Relaxed crystal structures

Ni2CuSn (Fm-3m), relaxed in PBE:
{"group": "Fm-3m", "cell": {"a": 5.991}, "sites": [["Ni", "8c", 0.25, 0.25, 0.25], ["Cu", "4a", 0, 0, 0], ["Sn", "4b", 0.5, 0.5, 0.5]]}
